Relaxed structures from a DFT study of an adlayer of CHC on Si-terminated PtSi(011) (axes b < a < c)

They can include metastable forms and reference structures, such as a clean host or a free molecule. Learned potentials proposed many of the starting structures, and made any amorphous part.

A slab (C34H17Pt48Si48), relaxed in rev-vdW-DF2 with the first 48 atoms held:
147
Lattice="13.2958 0 0 -5.9615 11.8844 0 0 0 27.5" pbc="T T F"
Si 6.135 1.099 6
Si 12.101 1.52 6
Si 1.321 4.07 6
Si 7.286 4.491 6
Si -3.494 7.041 6
Si 2.472 7.462 6
Si 4.988 10.012 6
Si -2.342 10.433 6
Pt 3.877 0.831 6.859
Pt 8.06 2.352 6.859
Pt -0.938 3.802 6.859
Pt 3.245 5.323 6.859
Pt 7.544 6.773 6.859
Pt -1.569 8.294 6.859
Pt 2.729 9.744 6.859
Pt 6.912 11.265 6.859
Pt 10.164 0.376 7.21
Pt 1.167 1.826 7.21
Pt 5.35 3.347 7.21
Pt 9.648 4.797 7.21
Pt 0.535 6.318 7.21
Pt 4.834 7.768 7.21
Pt -4.279 9.289 7.21
Pt 0.019 10.739 7.21
Si 7.906 0.108 8.069
Si 10.422 2.658 8.069
Si 3.091 3.079 8.069
Si 5.607 5.629 8.069
Si -1.723 6.051 8.069
Si 0.793 8.601 8.069
Si 6.758 9.022 8.069
Si -4.021 11.572 8.069
Si 4.608 0.151 9.099
Si 7.124 2.701 9.099
Si -0.206 3.122 9.099
Si 2.31 5.672 9.099
Si 8.275 6.093 9.099
Si -2.505 8.643 9.099
Si 3.461 9.065 9.099
Si 5.977 11.615 9.099
Pt 0.567 0.984 9.958
Pt 4.866 2.433 9.958
Pt 9.049 3.955 9.958
Pt 0.051 5.405 9.958
Pt 4.234 6.926 9.958
Pt 8.533 8.376 9.958
Pt -0.58 9.897 9.958
Pt 3.719 11.347 9.958
Pt 6.936 0.421 10.33
Pt 11.151 1.997 10.308
Pt 2.146 3.427 10.263
Pt 6.342 4.977 10.287
Pt -2.655 6.411 10.32
Pt 1.54 7.909 10.277
Pt 5.828 9.386 10.295
Pt -3.277 10.938 10.325
Si -0.696 7.612 11.104
Si 8.878 1.678 11.17
Si 4.075 4.635 11.192
Si 1.795 10.177 11.174
Si 7.728 10.643 11.209
Si 2.888 1.316 11.276
Si -1.906 4.253 11.29
Si 6.544 7.244 11.251
Si 8.002 4.117 12.136
Si 9.035 7.438 12.148
Si -0.562 1.252 12.193
Si 5.482 1.606 12.233
Si 0.545 4.622 12.235
Si 3.275 7.119 12.182
Si 4.43 10.588 12.233
Si -1.66 10.067 12.261
Pt 1.355 2.519 12.869
Pt 5.804 3.942 12.905
Pt 9.852 5.324 12.855
Pt 1.05 6.811 12.94
Pt 5.161 8.284 12.962
Pt -3.969 10.442 13.043
Pt 10.431 1.043 13.054
Pt 0.384 11.236 13.103
Pt -1.502 7.829 13.297
Pt 6.582 11.025 13.347
Pt 7.821 1.962 13.403
Pt 2.597 9.369 13.38
Pt 3.172 4.911 13.496
C -3.434 8.438 13.461
Pt 3.516 0.844 13.582
Pt 7.223 6.464 13.611
Pt -1.327 3.533 13.704
Si 0.381 8.932 14.197
Si 2.669 11.688 14.186
Si 4.979 6.213 14.338
Si 1.379 0.149 14.723
C 0.632 1.813 14.713
Si 3.826 2.945 14.702
Si 9.842 2.933 14.708
C 9.066 4.595 14.656
C -3.972 8.917 14.669
C -0.719 11.621 14.713
C 0.893 5.885 14.825
C 5.667 3.013 14.858
C 8.018 5.255 15.113
C -1.903 6.717 15.133
C 6.443 9.616 15.122
C 6.702 2.281 15.181
C -0.435 2.406 15.208
C 2.006 5.267 15.183
Si 7.651 8.227 15.154
C 3.122 8.652 15.196
Si -0.747 5.231 15.295
C 5.76 10.626 15.423
H -3.278 9.204 15.47
C -1.607 11.851 15.56
C 0.133 8.983 16
H 5.1 11.255 16.003
C 2.59 11.605 15.997
H 6.951 1.775 16.119
H 7.481 5.097 16.053
C 5.019 5.899 16.135
H -0.925 2.218 16.166
H 2.215 4.835 16.166
C -2.6 6.856 16.154
C 3.35 8.246 16.324
C 3.176 2.738 16.414
H 3.865 0.025 16.517
C 9.965 2.49 16.481
C -4.567 11.426 16.456
C 7.726 7.789 16.945
H -3.239 6.957 17.014
C -0.636 4.779 17.079
C -0.118 8.962 17.19
C 2.367 11.503 17.189
C 5.111 5.421 17.252
H 3.548 7.898 17.315
C 2.778 2.578 17.554
C -4.567 11.034 17.609
C 10.121 2.383 17.684
C 7.761 7.507 18.129
H 5.169 5.006 18.238
H -0.321 8.923 18.241
H 2.185 11.398 18.239
C -0.456 4.539 18.259
H 2.387 2.422 18.539
H -4.591 10.659 18.612
H 10.254 2.27 18.741
H 7.775 7.25 19.169
H -0.309 4.331 19.299

A slab (C34H17Pt48Si48), relaxed in rev-vdW-DF2 with the first 48 atoms held:
147
Lattice="13.2958 0 0 -5.9615 11.8844 0 0 0 27.5" pbc="T T F"
Si 6.135 1.099 6
Si 12.101 1.52 6
Si 1.321 4.07 6
Si 7.286 4.491 6
Si -3.494 7.041 6
Si 2.472 7.462 6
Si 4.988 10.012 6
Si -2.342 10.433 6
Pt 3.877 0.831 6.859
Pt 8.06 2.352 6.859
Pt -0.938 3.802 6.859
Pt 3.245 5.323 6.859
Pt 7.544 6.773 6.859
Pt -1.569 8.294 6.859
Pt 2.729 9.744 6.859
Pt 6.912 11.265 6.859
Pt 10.164 0.376 7.21
Pt 1.167 1.826 7.21
Pt 5.35 3.347 7.21
Pt 9.648 4.797 7.21
Pt 0.535 6.318 7.21
Pt 4.834 7.768 7.21
Pt -4.279 9.289 7.21
Pt 0.019 10.739 7.21
Si 7.906 0.108 8.069
Si 10.422 2.658 8.069
Si 3.091 3.079 8.069
Si 5.607 5.629 8.069
Si -1.723 6.051 8.069
Si 0.793 8.601 8.069
Si 6.758 9.022 8.069
Si -4.021 11.572 8.069
Si 4.608 0.151 9.099
Si 7.124 2.701 9.099
Si -0.206 3.122 9.099
Si 2.31 5.672 9.099
Si 8.275 6.093 9.099
Si -2.505 8.643 9.099
Si 3.461 9.065 9.099
Si 5.977 11.615 9.099
Pt 0.567 0.984 9.958
Pt 4.866 2.433 9.958
Pt 9.049 3.955 9.958
Pt 0.051 5.405 9.958
Pt 4.234 6.926 9.958
Pt 8.533 8.376 9.958
Pt -0.58 9.897 9.958
Pt 3.719 11.347 9.958
Pt 2.149 3.426 10.238
Pt 6.95 0.459 10.273
Pt 11.162 2.003 10.316
Pt 6.347 4.978 10.32
Pt -2.651 6.413 10.312
Pt 1.523 7.904 10.279
Pt 5.826 9.391 10.274
Pt -3.301 10.887 10.306
Si -0.706 7.603 11.147
Si 1.74 10.197 11.148
Si 2.919 1.275 11.195
Si 8.896 1.687 11.168
Si 4.08 4.642 11.162
Si 7.688 10.666 11.195
Si -1.853 4.243 11.3
Si 6.517 7.248 11.3
Si -0.536 1.302 12.217
Si 5.533 1.576 12.245
Si 7.908 4.083 12.168
Si 3.264 7.131 12.152
Si 8.976 7.366 12.167
Si 4.395 10.693 12.228
Si 0.603 4.627 12.267
Si -1.713 10.031 12.283
Pt 1.508 2.513 12.849
Pt 9.836 5.251 12.775
Pt 5.068 8.424 12.878
Pt 5.647 3.882 12.975
Pt 1.057 6.848 12.977
Pt -4.079 10.294 13.016
Pt 0.328 11.172 12.976
Pt 10.433 1.122 13.121
Pt 7.717 1.89 13.341
Pt -1.526 7.794 13.348
Pt 6.557 11.073 13.325
Pt 3.176 4.991 13.433
Pt 2.536 9.467 13.367
Pt 3.677 0.545 13.469
C -3.48 8.315 13.518
Pt -1.221 3.52 13.726
Pt 7.034 6.421 13.663
Si 3.79 2.798 14.242
Si 0.314 9.012 14.201
Si 2.661 11.718 14.213
C 9.059 4.546 14.574
Si 1.548 0.1 14.695
C 0.785 1.77 14.675
Si 9.963 2.955 14.75
C -4.056 8.818 14.695
Si 4.946 6.056 14.751
C 4.288 7.766 14.768
C 0.949 5.896 14.862
C 7.996 5.183 15.046
C 3.25 8.486 15.111
C 6.435 9.688 15.126
C 6.982 2.122 15.206
C -0.285 2.35 15.18
C 2.06 5.253 15.18
C -1.875 6.685 15.209
Si 7.534 8.205 15.157
C -1.601 11.694 15.207
Si -0.688 5.224 15.326
C 5.863 10.76 15.439
H -3.387 9.153 15.5
C 3.516 2.68 16.038
H 7.513 4.982 16.008
C 0.3 8.787 16.012
C 2.729 11.492 16.016
H 5.304 11.461 16.041
H -0.773 2.145 16.138
H 2.285 4.739 16.119
H 2.7 8.505 16.055
C -2.614 6.85 16.195
C 6.587 2.28 16.349
C -1.233 11.301 16.303
C -4.484 11.415 16.435
C 10.09 2.486 16.51
C 5.034 5.501 16.489
C 7.602 7.761 16.944
H -3.29 6.98 17.024
C -0.547 4.739 17.1
C 3.06 2.529 17.157
C 0.396 8.405 17.165
C 2.762 11.151 17.184
H 6.211 2.41 17.341
H -0.874 10.977 17.256
C -4.665 11.078 17.59
C 10.287 2.258 17.689
C 5.069 5.251 17.679
H 2.667 2.366 18.14
C 7.657 7.47 18.125
H 0.447 8.047 18.174
H 2.782 10.877 18.219
C -0.34 4.47 18.269
H -4.814 10.746 18.598
H 10.439 2.049 18.729
H 5.097 5.003 18.72
H 7.686 7.204 19.162
H -0.176 4.225 19.299

A slab (C34H17Pt48Si48), relaxed in rev-vdW-DF2 with the first 48 atoms held:
147
Lattice="13.2958 0 0 -5.9615 11.8844 0 0 0 27.5" pbc="T T F"
Si 6.135 1.099 6
Si 12.101 1.52 6
Si 1.321 4.07 6
Si 7.286 4.491 6
Si -3.494 7.041 6
Si 2.472 7.462 6
Si 4.988 10.012 6
Si -2.342 10.433 6
Pt 3.877 0.831 6.859
Pt 8.06 2.352 6.859
Pt -0.938 3.802 6.859
Pt 3.245 5.323 6.859
Pt 7.544 6.773 6.859
Pt -1.569 8.294 6.859
Pt 2.729 9.744 6.859
Pt 6.912 11.265 6.859
Pt 10.164 0.376 7.21
Pt 1.167 1.826 7.21
Pt 5.35 3.347 7.21
Pt 9.648 4.797 7.21
Pt 0.535 6.318 7.21
Pt 4.834 7.768 7.21
Pt -4.279 9.289 7.21
Pt 0.019 10.739 7.21
Si 7.906 0.108 8.069
Si 10.422 2.658 8.069
Si 3.091 3.079 8.069
Si 5.607 5.629 8.069
Si -1.723 6.051 8.069
Si 0.793 8.601 8.069
Si 6.758 9.022 8.069
Si -4.021 11.572 8.069
Si 4.608 0.151 9.099
Si 7.124 2.701 9.099
Si -0.206 3.122 9.099
Si 2.31 5.672 9.099
Si 8.275 6.093 9.099
Si -2.505 8.643 9.099
Si 3.461 9.065 9.099
Si 5.977 11.615 9.099
Pt 0.567 0.984 9.958
Pt 4.866 2.433 9.958
Pt 9.049 3.955 9.958
Pt 0.051 5.405 9.958
Pt 4.234 6.926 9.958
Pt 8.533 8.376 9.958
Pt -0.58 9.897 9.958
Pt 3.719 11.347 9.958
Pt 2.143 3.432 10.245
Pt 6.938 0.429 10.318
Pt 11.149 1.997 10.312
Pt 6.347 4.98 10.319
Pt -2.65 6.413 10.309
Pt 1.531 7.9 10.279
Pt 5.835 9.393 10.277
Pt -3.291 10.904 10.304
Si -0.699 7.604 11.129
Si 1.791 10.184 11.142
Si 2.896 1.296 11.196
Si 8.873 1.688 11.193
Si 4.081 4.645 11.168
Si 7.714 10.646 11.202
Si -1.873 4.24 11.286
Si 6.528 7.246 11.297
Si -0.537 1.302 12.206
Si 5.551 1.612 12.249
Si 7.929 4.102 12.169
Si 3.284 7.139 12.153
Si 8.98 7.375 12.162
Si -1.675 10.03 12.246
Si 4.42 10.687 12.227
Si 0.569 4.636 12.257
Pt 9.849 5.276 12.789
Pt 1.462 2.549 12.872
Pt 5.098 8.428 12.881
Pt 5.676 3.913 12.983
Pt 1.07 6.833 12.968
Pt -4.002 10.332 13.018
Pt 10.445 1.107 13.102
Pt 0.384 11.22 13.08
Pt -1.511 7.804 13.331
Pt 6.606 11.074 13.342
Pt 3.571 0.669 13.423
Pt 7.774 1.955 13.409
Pt 2.575 9.438 13.358
Pt 3.192 5.013 13.451
C -3.47 8.331 13.497
Pt -1.256 3.541 13.723
Pt 7.051 6.451 13.67
Si 3.81 2.858 14.24
Si 0.381 8.938 14.18
Si 2.693 11.706 14.21
C 9.074 4.612 14.606
Si 1.39 0.12 14.653
C 0.739 1.835 14.712
Si 9.906 2.975 14.74
C -4.028 8.84 14.681
C -0.713 11.542 14.708
Si 4.97 6.075 14.762
C 4.307 7.785 14.778
C 0.952 5.905 14.865
C 8.012 5.245 15.077
C 3.257 8.484 15.126
C -0.334 2.41 15.212
C 2.067 5.27 15.19
C -1.86 6.716 15.198
Si 7.565 8.226 15.164
C 6.454 9.697 15.16
C 7.041 2.193 15.279
Si -0.691 5.239 15.326
H -3.349 9.146 15.486
C 5.87 10.765 15.463
C -1.6 11.711 15.56
C 3.559 2.691 16.04
H 7.525 5.043 16.037
C 0.242 8.94 15.996
C 2.756 11.487 16.013
H 5.304 11.473 16.049
H 2.286 4.764 16.135
H 2.701 8.488 16.067
H -0.836 2.202 16.162
C -2.583 6.874 16.197
C 6.653 2.364 16.423
C -4.534 11.432 16.403
C 10.069 2.495 16.497
C 5.049 5.533 16.507
H -2.134 11.804 16.486
H -3.25 6.988 17.035
C 7.653 7.787 16.953
C -0.56 4.775 17.107
C 3.102 2.564 17.163
C 0.183 8.826 17.206
C 2.781 11.177 17.19
H 6.291 2.511 17.419
C -4.521 11.08 17.57
C 10.309 2.282 17.672
C 5.068 5.317 17.704
H 2.703 2.447 18.15
C 7.705 7.501 18.135
H 2.794 10.932 18.232
C -0.362 4.529 18.283
H 0.114 8.714 18.269
H -4.532 10.735 18.584
H 10.494 2.086 18.708
H 5.086 5.1 18.753
H 7.732 7.237 19.173
H -0.206 4.309 19.32

A slab (C34H17Pt48Si48), relaxed in rev-vdW-DF2 with the first 48 atoms held:
147
Lattice="13.2958 0 0 -5.9615 11.8844 0 0 0 27.5" pbc="T T F"
Si 6.135 1.099 6
Si 12.101 1.52 6
Si 1.321 4.07 6
Si 7.286 4.491 6
Si -3.494 7.041 6
Si 2.472 7.462 6
Si 4.988 10.012 6
Si -2.342 10.433 6
Pt 3.877 0.831 6.859
Pt 8.06 2.352 6.859
Pt -0.938 3.802 6.859
Pt 3.245 5.323 6.859
Pt 7.544 6.773 6.859
Pt -1.569 8.294 6.859
Pt 2.729 9.744 6.859
Pt 6.912 11.265 6.859
Pt 10.164 0.376 7.21
Pt 1.167 1.826 7.21
Pt 5.35 3.347 7.21
Pt 9.648 4.797 7.21
Pt 0.535 6.318 7.21
Pt 4.834 7.768 7.21
Pt -4.279 9.289 7.21
Pt 0.019 10.739 7.21
Si 7.906 0.108 8.069
Si 10.422 2.658 8.069
Si 3.091 3.079 8.069
Si 5.607 5.629 8.069
Si -1.723 6.051 8.069
Si 0.793 8.601 8.069
Si 6.758 9.022 8.069
Si -4.021 11.572 8.069
Si 4.608 0.151 9.099
Si 7.124 2.701 9.099
Si -0.206 3.122 9.099
Si 2.31 5.672 9.099
Si 8.275 6.093 9.099
Si -2.505 8.643 9.099
Si 3.461 9.065 9.099
Si 5.977 11.615 9.099
Pt 0.567 0.984 9.958
Pt 4.866 2.433 9.958
Pt 9.049 3.955 9.958
Pt 0.051 5.405 9.958
Pt 4.234 6.926 9.958
Pt 8.533 8.376 9.958
Pt -0.58 9.897 9.958
Pt 3.719 11.347 9.958
Pt 2.132 3.423 10.238
Pt 6.941 0.421 10.319
Pt 11.149 1.999 10.317
Pt 6.345 4.973 10.305
Pt -2.649 6.409 10.324
Pt 1.535 7.911 10.28
Pt 5.823 9.39 10.288
Pt -3.288 10.899 10.298
Si 4.067 4.65 11.128
Si -0.696 7.607 11.122
Si 2.888 1.291 11.19
Si 8.876 1.68 11.186
Si 6.543 7.257 11.24
Si 1.795 10.178 11.173
Si 7.715 10.65 11.191
Si -1.884 4.24 11.296
Si 9.047 7.402 12.14
Si -0.551 1.281 12.209
Si 5.539 1.609 12.248
Si 7.929 4.09 12.166
Si 0.56 4.635 12.249
Si 3.287 7.198 12.163
Si 4.418 10.631 12.241
Si -1.663 10.042 12.252
Pt 9.843 5.264 12.817
Pt 1.443 2.541 12.863
Pt 5.659 3.951 12.963
Pt 1.056 6.836 12.962
Pt 5.194 8.32 12.981
Pt -4.008 10.351 13.012
Pt 10.432 1.087 13.107
Pt 0.407 11.188 13.116
Pt -1.49 7.818 13.329
Pt 6.582 11.038 13.339
Pt 3.566 0.689 13.422
Pt 7.74 1.946 13.371
Pt 3.132 5.026 13.381
Pt 2.614 9.372 13.38
C -3.431 8.367 13.487
Pt 7.212 6.415 13.572
Pt -1.263 3.536 13.733
Si 3.792 2.889 14.215
Si 0.394 8.931 14.221
Si 2.676 11.701 14.205
Si 4.972 6.224 14.319
C 9.085 4.542 14.62
Si 1.352 0.103 14.653
C 0.738 1.829 14.702
C -4.001 8.859 14.672
C -0.73 11.572 14.708
Si 9.928 2.918 14.759
C 0.926 5.908 14.854
C 8.027 5.2 15.065
Si 7.621 8.165 15.133
C 6.403 9.549 15.063
C 7.015 2.216 15.244
C -0.328 2.411 15.213
C 2.054 5.291 15.157
C -1.877 6.707 15.173
C 3.121 8.623 15.187
Si -0.704 5.234 15.326
C 5.789 10.594 15.406
H -3.33 9.173 15.482
C -1.643 11.759 15.532
C 3.579 2.766 16.027
H 7.487 5.026 16
C 0.159 8.976 16.025
H 5.166 11.229 16.02
C 2.7 11.572 16.013
H 2.325 4.817 16.104
C 5.027 5.916 16.109
H -0.817 2.202 16.168
C -2.592 6.825 16.183
C 3.315 8.185 16.309
C 6.643 2.401 16.392
C -4.596 11.418 16.401
C 10.095 2.481 16.525
H -2.17 11.855 16.463
C 7.698 7.754 16.93
H -3.244 6.912 17.035
C -0.555 4.783 17.108
C 3.165 2.67 17.169
C 5.168 5.475 17.236
C -0.088 8.975 17.216
C 2.673 11.353 17.208
H 3.477 7.811 17.296
H 6.303 2.527 17.397
C -4.61 11.083 17.573
C 10.339 2.33 17.708
C 7.768 7.521 18.123
H 2.798 2.573 18.171
H 5.28 5.106 18.235
C -0.333 4.553 18.282
H -0.287 8.96 18.268
H 2.639 11.171 18.262
H -4.643 10.754 18.591
H 10.536 2.184 18.751
H 7.809 7.305 19.171
H -0.155 4.35 19.319

A slab (C36H18Pt48Si48), relaxed in rev-vdW-DF2 with the first 48 atoms held:
150
Lattice="13.2958 0 0 -5.9615 11.8844 0 0 0 27.5" pbc="T T F"
Si 6.135 1.099 6
Si 12.101 1.52 6
Si 1.321 4.07 6
Si 7.286 4.491 6
Si -3.494 7.041 6
Si 2.472 7.462 6
Si 4.988 10.012 6
Si -2.342 10.433 6
Pt 3.877 0.831 6.859
Pt 8.06 2.352 6.859
Pt -0.938 3.802 6.859
Pt 3.245 5.323 6.859
Pt 7.544 6.773 6.859
Pt -1.569 8.294 6.859
Pt 2.729 9.744 6.859
Pt 6.912 11.265 6.859
Pt 10.164 0.376 7.21
Pt 1.167 1.826 7.21
Pt 5.35 3.347 7.21
Pt 9.648 4.797 7.21
Pt 0.535 6.318 7.21
Pt 4.834 7.768 7.21
Pt -4.279 9.289 7.21
Pt 0.019 10.739 7.21
Si 7.906 0.108 8.069
Si 10.422 2.658 8.069
Si 3.091 3.079 8.069
Si 5.607 5.629 8.069
Si -1.723 6.051 8.069
Si 0.793 8.601 8.069
Si 6.758 9.022 8.069
Si -4.021 11.572 8.069
Si 4.608 0.151 9.099
Si 7.124 2.701 9.099
Si -0.206 3.122 9.099
Si 2.31 5.672 9.099
Si 8.275 6.093 9.099
Si -2.505 8.643 9.099
Si 3.461 9.065 9.099
Si 5.977 11.615 9.099
Pt 0.567 0.984 9.958
Pt 4.866 2.433 9.958
Pt 9.049 3.955 9.958
Pt 0.051 5.405 9.958
Pt 4.234 6.926 9.958
Pt 8.533 8.376 9.958
Pt -0.58 9.897 9.958
Pt 3.719 11.347 9.958
Pt 6.35 4.947 10.264
Pt 1.547 7.924 10.348
Pt -3.303 10.873 10.255
Pt 6.993 0.495 10.355
Pt 11.182 1.968 10.388
Pt 2.196 3.461 10.37
Pt -2.648 6.441 10.365
Pt 5.827 9.405 10.425
Si 2.944 1.234 11.06
Si 6.541 7.232 11.108
Si -1.986 4.312 11.164
Si -0.671 7.604 11.246
Si 1.655 10.237 11.167
Si 8.98 1.636 11.275
Si 4.124 4.675 11.251
Si 7.742 10.66 11.297
Si 1.034 4.751 12.13
Si 5.572 1.539 12.162
Si 8.113 4.137 12.207
Si 3.303 7.113 12.187
Si 9.153 7.514 12.166
Si -1.475 10.095 12.206
Si 4.408 10.564 12.174
Si -0.412 1.256 12.272
Pt 5.76 3.77 12.859
Pt -3.924 9.736 12.887
Pt 1.818 2.184 13.035
Pt 0.946 6.881 13.068
Pt 2.606 9.241 13.116
Pt 3.776 0.326 13.171
Pt -1.584 3.244 13.178
Pt 9.897 5.403 13.247
Pt 7.276 6.346 13.201
Pt 10.536 0.722 13.263
Pt 5.345 8.37 13.275
Pt 0.475 11.269 13.254
Pt 7.909 1.979 13.428
Pt -1.743 8.019 13.399
C 0.482 3.623 13.475
Pt 3.373 5.122 13.61
Pt 7.024 11.143 13.708
Si 3.975 2.723 14.109
Si 7.578 8.719 14.136
C 4.102 9.319 14.532
Si 9.443 3.443 14.557
Si -0.192 9.428 14.566
Si 1.358 0.625 14.711
C 0.009 4.007 14.712
C -1.928 6.198 14.716
Si 5.001 6.461 14.712
C 7.8 0.118 14.801
C 6.757 0.888 14.948
Si -0.155 5.824 14.946
C -2.981 6.92 14.915
C 1.346 8.406 14.877
C 6.542 5.387 15.029
C -3.129 11.376 15.044
C 10.918 2.352 15.069
Si 3.564 11.729 15.318
C 2.659 4.986 15.469
H 5.966 1.214 15.614
H 0.08 3.341 15.573
H 9.558 7.278 15.602
C 4.064 9.996 15.655
C 6.719 11.122 15.683
C 4.272 2.427 15.894
C 1.88 8.018 15.934
C 7.817 8.341 15.915
C 6.667 4.6 15.978
C -3.035 10.585 15.994
C 11.488 2.036 16.128
C 9.188 4.158 16.244
C -0.465 10.041 16.289
C 1.202 1.416 16.371
C 4.766 6.995 16.465
H 4.759 9.798 16.476
C 2.301 4.861 16.631
C -0.139 6.34 16.723
H 6.628 3.891 16.779
H 2.427 7.638 16.776
H -3.07 9.861 16.784
C 6.612 11.081 16.902
C 9.437 0.597 17.008
H 12.024 1.715 16.996
C 4.473 2.14 17.062
C 7.948 7.992 17.075
C 9.368 4.689 17.328
C -0.326 10.496 17.412
C 1.233 1.947 17.466
H 1.981 4.777 17.647
C 4.717 7.305 17.642
C -0.36 6.696 17.869
H 6.495 11.056 17.966
C 9.21 0.986 18.141
H 4.611 1.885 18.093
H 8.022 7.682 18.098
H 9.511 5.158 18.28
H 1.252 2.426 18.423
H -0.218 10.902 18.397
H 4.663 7.588 18.674
H -0.514 7.031 18.874
H 9.037 1.368 19.126

A slab (C36H18Pt48Si48), relaxed in rev-vdW-DF2 with the first 48 atoms held:
150
Lattice="13.2958 0 0 -5.9615 11.8844 0 0 0 27.5" pbc="T T F"
Si 6.135 1.099 6
Si 12.101 1.52 6
Si 1.321 4.07 6
Si 7.286 4.491 6
Si -3.494 7.041 6
Si 2.472 7.462 6
Si 4.988 10.012 6
Si -2.342 10.433 6
Pt 3.877 0.831 6.859
Pt 8.06 2.352 6.859
Pt -0.938 3.802 6.859
Pt 3.245 5.323 6.859
Pt 7.544 6.773 6.859
Pt -1.569 8.294 6.859
Pt 2.729 9.744 6.859
Pt 6.912 11.265 6.859
Pt 10.164 0.376 7.21
Pt 1.167 1.826 7.21
Pt 5.35 3.347 7.21
Pt 9.648 4.797 7.21
Pt 0.535 6.318 7.21
Pt 4.834 7.768 7.21
Pt -4.279 9.289 7.21
Pt 0.019 10.739 7.21
Si 7.906 0.108 8.069
Si 10.422 2.658 8.069
Si 3.091 3.079 8.069
Si 5.607 5.629 8.069
Si -1.723 6.051 8.069
Si 0.793 8.601 8.069
Si 6.758 9.022 8.069
Si -4.021 11.572 8.069
Si 4.608 0.151 9.099
Si 7.124 2.701 9.099
Si -0.206 3.122 9.099
Si 2.31 5.672 9.099
Si 8.275 6.093 9.099
Si -2.505 8.643 9.099
Si 3.461 9.065 9.099
Si 5.977 11.615 9.099
Pt 0.567 0.984 9.958
Pt 4.866 2.433 9.958
Pt 9.049 3.955 9.958
Pt 0.051 5.405 9.958
Pt 4.234 6.926 9.958
Pt 8.533 8.376 9.958
Pt -0.58 9.897 9.958
Pt 3.719 11.347 9.958
Pt 6.35 4.947 10.264
Pt 1.547 7.924 10.349
Pt -3.303 10.873 10.256
Pt 6.992 0.494 10.355
Pt 11.182 1.968 10.39
Pt 2.196 3.461 10.37
Pt -2.649 6.44 10.365
Pt 5.827 9.405 10.425
Si 2.943 1.234 11.061
Si 6.541 7.232 11.107
Si -1.986 4.312 11.163
Si -0.671 7.604 11.245
Si 1.653 10.238 11.168
Si 8.98 1.635 11.274
Si 4.125 4.674 11.251
Si 7.742 10.659 11.296
Si 1.033 4.752 12.129
Si 5.572 1.538 12.162
Si 8.112 4.135 12.207
Si 3.303 7.112 12.187
Si 9.153 7.514 12.166
Si -1.477 10.094 12.205
Si 4.408 10.566 12.174
Si -0.412 1.256 12.271
Pt 5.76 3.769 12.86
Pt -3.926 9.736 12.889
Pt 1.816 2.186 13.035
Pt 0.946 6.881 13.068
Pt 2.607 9.241 13.115
Pt 3.775 0.326 13.172
Pt -1.588 3.241 13.177
Pt 9.895 5.402 13.248
Pt 7.276 6.344 13.2
Pt 10.535 0.72 13.273
Pt 5.343 8.368 13.274
Pt 0.473 11.268 13.255
Pt 7.909 1.975 13.427
Pt -1.746 8.018 13.397
C 0.479 3.623 13.473
Pt 3.372 5.118 13.608
Pt 7.023 11.143 13.707
Si 3.975 2.722 14.11
Si 7.575 8.719 14.136
C 4.102 9.315 14.533
Si 9.447 3.437 14.553
Si -0.195 9.426 14.566
Si 1.353 0.628 14.712
C 0.002 4.006 14.709
C -1.93 6.2 14.716
Si 5 6.457 14.71
C 7.796 0.115 14.804
Si -0.157 5.823 14.945
C -2.984 6.918 14.916
C 1.345 8.405 14.875
C 6.756 0.888 14.95
C 6.542 5.384 15.026
C -3.134 11.379 15.047
C 10.921 2.33 15.061
Si 3.558 11.722 15.324
C 2.653 4.984 15.466
H 5.965 1.217 15.615
H 0.07 3.34 15.57
H 9.555 7.274 15.604
C 4.064 9.99 15.657
C 6.72 11.119 15.682
C 4.27 2.427 15.895
C 1.875 8.019 15.935
C 7.811 8.336 15.914
C 6.666 4.597 15.975
C -3.044 10.584 15.994
C 11.481 2.029 16.129
C 9.195 4.147 16.242
C -0.474 10.034 16.289
C 1.194 1.419 16.372
C 4.762 6.989 16.463
H 4.762 9.794 16.477
C 2.293 4.857 16.627
C -0.143 6.338 16.723
H 6.631 3.888 16.776
H 2.416 7.641 16.781
H -3.08 9.859 16.782
C 6.612 11.078 16.901
C 9.431 0.588 17.015
H 12.005 1.723 17.011
C 4.47 2.142 17.063
C 7.939 7.979 17.072
C 9.369 4.673 17.329
C -0.347 10.486 17.415
C 1.226 1.947 17.468
H 1.971 4.773 17.642
C 4.709 7.297 17.64
C -0.367 6.694 17.868
H 6.503 11.054 17.966
C 9.204 0.972 18.15
H 4.61 1.889 18.095
H 8.011 7.663 18.093
H 9.508 5.141 18.282
H 1.245 2.425 18.427
H -0.252 10.888 18.403
H 4.654 7.581 18.671
H -0.523 7.032 18.872
H 9.031 1.351 19.136
